Relaxed structures: P63/mmc Zr2InN(0001) on Pnnm InS(010)

11 cells of Zr2InN(0001) on 6 of InS(010), with [5-4-10] along [100]; the film is strained by +4.9% and −1.3% in the plane and −1.4% along its normal. The learned potential PET-MAD placed the film on the substrate, for up to three pairs of terminations. DFT then relaxed up to 6 Å on each side of the interface, with the rest of the substrate held and the rest of the film rigid, and the same atoms of each slab alone.

The interface (82 In, 22 N, 60 S and 44 Zr atoms), relaxed in r2SCAN+rVV10:
208
Lattice="0 8.9754 0 -11.8632 0 0 0 0 53.76" pbc="T T F"
S -9.901 1.839 7.102
S -5.947 1.839 7.102
S -1.993 1.839 7.102
S -9.901 6.327 7.102
S -5.947 6.327 7.102
S -1.993 6.327 7.102
In -7.928 0.785 8.086
In -3.974 0.785 8.086
In -0.019 0.785 8.086
In -7.928 5.273 8.086
In -3.974 5.273 8.086
In -0.019 5.273 8.086
In -7.908 3.924 10.513
In -3.953 3.924 10.513
In 0.001 3.924 10.513
In -7.908 8.412 10.513
In -3.953 8.412 10.513
In 0.001 8.412 10.513
S -9.886 2.329 10.849
S -5.932 2.329 10.849
S -1.977 2.329 10.849
S -9.886 6.816 10.849
S -5.932 6.816 10.849
S -1.977 6.816 10.849
S -7.909 0.085 12.945
S -3.954 0.085 12.945
S 0 0.085 12.945
S -7.909 4.572 12.945
S -3.954 4.572 12.945
S 0 4.572 12.945
In -9.886 1.684 13.306
In -5.932 1.684 13.306
In -1.977 1.684 13.306
In -9.886 6.171 13.306
In -5.932 6.171 13.306
In -1.977 6.171 13.306
In -9.886 2.804 15.856
In -5.932 2.804 15.856
In -1.977 2.804 15.856
In -9.886 7.292 15.856
In -5.932 7.292 15.856
In -1.977 7.292 15.856
S -7.909 4.403 16.217
S -3.954 4.403 16.217
S 0 4.403 16.217
S -7.909 8.891 16.217
S -3.954 8.891 16.217
S 0 8.891 16.217
S -9.886 2.159 18.295
S -5.932 2.159 18.295
S -1.977 2.159 18.295
S -9.886 6.647 18.295
S -5.932 6.647 18.295
S -1.977 6.647 18.295
In -7.909 0.56 18.656
In -3.954 0.56 18.656
In 0 0.56 18.656
In -7.909 5.048 18.656
In -3.954 5.048 18.656
In 0 5.048 18.656
In -7.909 3.928 21.206
In -3.954 3.928 21.206
In 0 3.928 21.206
In -7.909 8.415 21.206
In -3.954 8.415 21.206
In 0 8.415 21.206
S -9.886 2.328 21.567
S -5.932 2.328 21.567
S -1.977 2.328 21.567
S -9.886 6.816 21.567
S -5.932 6.816 21.567
S -1.977 6.816 21.567
S -7.909 0.085 23.645
S -3.954 0.085 23.645
S 0 0.085 23.645
S -7.909 4.572 23.645
S -3.954 4.572 23.645
S 0 4.572 23.645
In -9.886 1.684 24.006
In -5.932 1.684 24.006
In -1.977 1.684 24.006
In -9.886 6.171 24.006
In -5.932 6.171 24.006
In -1.977 6.171 24.006
In -9.886 2.804 26.556
In -5.932 2.804 26.556
In -1.977 2.804 26.556
In -9.886 7.292 26.556
In -5.932 7.292 26.556
In -1.977 7.292 26.556
S -7.909 4.403 26.917
S -3.954 4.403 26.917
S 0 4.403 26.917
S -7.909 8.891 26.917
S -3.954 8.891 26.917
S 0 8.891 26.917
S -5.891 2.078 29.033
S -1.96 2.221 29.011
S -9.893 2.259 28.995
S -9.855 6.626 29.015
S -2.006 6.628 28.977
S -5.957 6.69 29.027
In -11.858 5.001 29.3
In -3.977 5.046 29.307
In -7.921 0.534 29.351
In -3.9 0.487 29.354
In -11.832 0.633 29.359
In -7.902 4.998 29.395
In -4.527 4.045 31.822
In -2.846 8.594 31.789
In -8.618 0.448 32.033
In -7.63 3.781 31.956
In -0.286 5.388 31.975
In -11.632 8.582 31.964
S -2.836 5.97 32.583
S -5.249 1.286 32.74
S -1.97 2.268 32.7
S -10.552 2.98 32.727
S -9.439 6.184 32.739
S -6.263 7.047 32.748
Zr -1.253 7.34 34.309
Zr -0.128 1.68 34.433
Zr -5.587 3.222 34.449
Zr -2.327 4.119 34.419
Zr -6.601 0.001 34.461
Zr -3.374 0.897 34.48
Zr -8.804 2.45 34.495
Zr -10.867 4.893 34.525
Zr -7.673 5.747 34.489
Zr -4.474 6.554 34.451
Zr -9.858 8.123 34.45
N -1.565 0.275 35.646
N -10.209 1.072 35.674
N -6.978 1.898 35.704
N -3.732 2.775 35.684
N -0.529 3.534 35.661
N -9.101 4.347 35.738
N -5.859 5.194 35.676
N -2.649 5.997 35.727
N -11.318 6.821 35.653
N -8.049 7.599 35.695
N -4.824 8.419 35.665
Zr -8.411 0.524 36.907
Zr -5.168 1.352 36.899
Zr -1.933 2.178 36.896
Zr -10.572 2.975 36.911
Zr -7.316 3.804 36.913
Zr -4.095 4.618 36.901
Zr -0.857 5.453 36.887
Zr -9.489 6.259 36.917
Zr -6.248 7.073 36.926
Zr -3.001 7.898 36.866
Zr -11.649 8.708 36.879
In -6.554 0.007 39.339
In -3.319 0.824 39.339
In -0.083 1.639 39.339
In -8.711 2.455 39.339
In -5.476 3.271 39.339
In -2.24 4.087 39.339
In -10.868 4.903 39.339
In -7.633 5.719 39.339
In -4.397 6.535 39.339
In -1.162 7.351 39.339
In -9.79 8.167 39.339
Zr -8.4 0.549 41.783
Zr -5.165 1.365 41.783
Zr -1.929 2.181 41.783
Zr -10.557 2.997 41.783
Zr -7.322 3.813 41.783
Zr -4.086 4.628 41.783
Zr -0.851 5.444 41.783
Zr -9.479 6.26 41.783
Zr -6.243 7.076 41.783
Zr -3.008 7.892 41.783
Zr -11.635 8.708 41.783
N -1.566 0.277 43.024
N -10.194 1.093 43.024
N -6.958 1.909 43.024
N -3.723 2.725 43.024
N -0.487 3.541 43.024
N -9.115 4.357 43.024
N -5.88 5.173 43.024
N -2.644 5.989 43.024
N -11.272 6.805 43.024
N -8.037 7.621 43.024
N -4.801 8.437 43.024
Zr -6.599 0.004 44.22
Zr -3.364 0.82 44.22
Zr -0.129 1.636 44.22
Zr -8.756 2.452 44.22
Zr -5.521 3.268 44.22
Zr -2.285 4.083 44.22
Zr -10.913 4.899 44.22
Zr -7.678 5.715 44.22
Zr -4.442 6.531 44.22
Zr -1.207 7.347 44.22
Zr -9.835 8.163 44.22
In -8.43 0.531 46.692
In -5.194 1.347 46.692
In -1.959 2.163 46.692
In -10.587 2.979 46.692
In -7.351 3.795 46.692
In -4.116 4.611 46.692
In -0.881 5.426 46.692
In -9.508 6.242 46.692
In -6.273 7.058 46.692
In -3.038 7.874 46.692
In -11.665 8.69 46.692

The strained slab of P63/mmc Zr2InN(0001) alone (22 In, 22 N and 44 Zr atoms), relaxed in r2SCAN+rVV10:
88
Lattice="0 8.9754 0 -11.8632 0 0 0 0 25.6" pbc="T T F"
Zr -6.581 0.045 6.716
Zr -3.346 0.861 6.716
Zr -0.11 1.677 6.716
Zr -8.738 2.493 6.716
Zr -5.503 3.309 6.716
Zr -2.267 4.124 6.716
Zr -10.895 4.94 6.716
Zr -7.66 5.756 6.716
Zr -4.424 6.572 6.716
Zr -1.189 7.388 6.716
Zr -9.817 8.204 6.716
N -1.572 0.302 7.936
N -10.2 1.118 7.936
N -6.964 1.934 7.936
N -3.729 2.75 7.936
N -0.494 3.566 7.936
N -9.121 4.382 7.936
N -5.886 5.198 7.936
N -2.651 6.014 7.936
N -11.278 6.83 7.936
N -8.043 7.646 7.936
N -4.808 8.462 7.936
Zr -8.397 0.568 9.123
Zr -5.162 1.384 9.123
Zr -1.926 2.2 9.123
Zr -10.554 3.016 9.123
Zr -7.319 3.832 9.123
Zr -4.083 4.648 9.123
Zr -0.848 5.464 9.123
Zr -9.476 6.28 9.123
Zr -6.24 7.096 9.123
Zr -3.005 7.912 9.123
Zr -11.633 8.728 9.123
In -6.555 0.03 11.573
In -3.32 0.847 11.573
In -0.084 1.662 11.573
In -8.712 2.478 11.573
In -5.476 3.294 11.573
In -2.241 4.11 11.573
In -10.869 4.926 11.573
In -7.634 5.742 11.573
In -4.398 6.558 11.573
In -1.163 7.374 11.573
In -9.79 8.19 11.573
Zr -8.401 0.572 14.017
Zr -5.165 1.388 14.017
Zr -1.93 2.204 14.017
Zr -10.558 3.02 14.017
Zr -7.322 3.836 14.017
Zr -4.087 4.651 14.017
Zr -0.852 5.468 14.017
Zr -9.479 6.283 14.017
Zr -6.244 7.099 14.017
Zr -3.009 7.915 14.017
Zr -11.636 8.731 14.017
N -1.567 0.3 15.258
N -10.194 1.116 15.258
N -6.959 1.932 15.258
N -3.724 2.748 15.258
N -0.488 3.564 15.258
N -9.116 4.38 15.258
N -5.881 5.196 15.258
N -2.645 6.012 15.258
N -11.273 6.828 15.258
N -8.038 7.644 15.258
N -4.802 8.46 15.258
Zr -6.6 0.027 16.454
Zr -3.365 0.843 16.454
Zr -0.129 1.659 16.454
Zr -8.757 2.475 16.454
Zr -5.522 3.291 16.454
Zr -2.286 4.106 16.454
Zr -10.914 4.922 16.454
Zr -7.679 5.738 16.454
Zr -4.443 6.554 16.454
Zr -1.208 7.37 16.454
Zr -9.836 8.186 16.454
In -8.431 0.554 18.925
In -5.195 1.37 18.925
In -1.96 2.186 18.925
In -10.588 3.002 18.925
In -7.352 3.818 18.925
In -4.117 4.633 18.925
In -0.881 5.449 18.925
In -9.509 6.265 18.925
In -6.274 7.081 18.925
In -3.038 7.897 18.925
In -11.666 8.713 18.925
